Relaxed structures: Al0.375Ga0.625As/Al0.9375Ga0.0625As on Al0.9375Ga0.0625As(001)

Each layer is strained to the substrate's lattice, and an alloy is one quasirandom cell.

A superlattice of the two layers (Al32As48Ga16), relaxed in r2SCAN:
96
Lattice="8.0115 0 0 0 8.0115 0 0 0 33.942" pbc="T T T"
Ga 0 4.009 0.7
Ga 4.006 4.009 0.701
Al 0 8.008 0.701
Ga 4.006 8.009 0.702
As 2.002 0.003 2.116
As 6.01 0.003 2.115
As 2.003 4.003 2.116
As 6.009 4.003 2.116
Al 2.005 2.003 3.532
Al 6.007 2.003 3.532
Ga 2.005 6.007 3.526
Ga 6.007 6.007 3.526
As 0 2.002 4.941
As 4.006 2.002 4.943
As 0 6.01 4.944
As 4.006 6.011 4.945
Al 0 0.001 6.356
Al 4.006 0.003 6.36
Al 0 4.004 6.35
Ga 4.006 4.007 6.358
As 2.001 4.006 7.766
As 6.011 4.006 7.766
As 2.002 8.01 7.766
As 6.009 8.01 7.766
Ga 2.004 2.004 9.182
Ga 6.008 2.004 9.182
Ga 2.004 6.007 9.182
Ga 6.008 6.007 9.182
As 0 2.001 10.595
As 4.006 2.003 10.596
As 0 6.009 10.592
As 4.006 6.009 10.593
Ga 0 4.008 12.002
Ga 4.006 4.009 12.005
Al 0 8.007 12.004
Ga 4.006 8.009 12.006
As 2 0.002 13.416
As 6.011 0.002 13.416
As 2.003 4.003 13.418
As 6.009 4.003 13.418
Al 2.005 2.002 14.832
Al 6.007 2.002 14.832
Ga 2.004 6.008 14.827
Ga 6.007 6.008 14.827
As 0 2.003 16.243
As 4.006 2.004 16.245
As 0 6.009 16.246
As 4.006 6.008 16.247
Al 0 0.001 17.657
Al 4.006 0.001 17.657
Al 0 4.005 17.657
Al 4.006 4.005 17.658
As 2.003 -0.001 19.072
As 6.009 -0.001 19.072
As 2.003 4.007 19.073
As 6.009 4.007 19.072
Al 2.003 2.003 20.488
Al 6.009 2.003 20.487
Al 2.003 6.009 20.488
Al 6.009 6.009 20.488
As 4.007 2.003 21.904
As 8.01 2.003 21.904
As 0 6.009 21.903
As 4.006 6.009 21.903
Al 0.001 4.007 23.319
Al 4.005 4.007 23.319
Al 0.001 8.01 23.319
Al 4.005 8.01 23.319
As 2.003 0.001 24.734
As 6.009 0.003 24.733
As 2.003 4.005 24.734
As 6.009 4.003 24.733
Al 2.003 6.009 26.147
Al 2.003 2.003 26.15
Al 6.009 2.003 26.154
Ga 6.009 6.009 26.152
As 0 2.003 27.567
As 4.005 2.003 27.566
As 0.004 6.009 27.569
As 4.002 6.009 27.569
Al 4.007 0.001 28.982
Al 8.01 0.001 28.982
Al 4.007 4.005 28.981
Al 8.01 4.005 28.983
As 2.003 -0.001 30.398
As 6.009 0 30.4
As 2.004 4.006 30.396
As 6.008 4.005 30.398
Al 2.002 2.004 31.814
Al 6.01 2.004 31.815
Al 2.002 6.007 31.813
Al 6.009 6.007 31.813
As 0 2 33.228
As 4.006 2.003 33.226
As 0 6.011 33.225
As 4.006 6.009 33.223
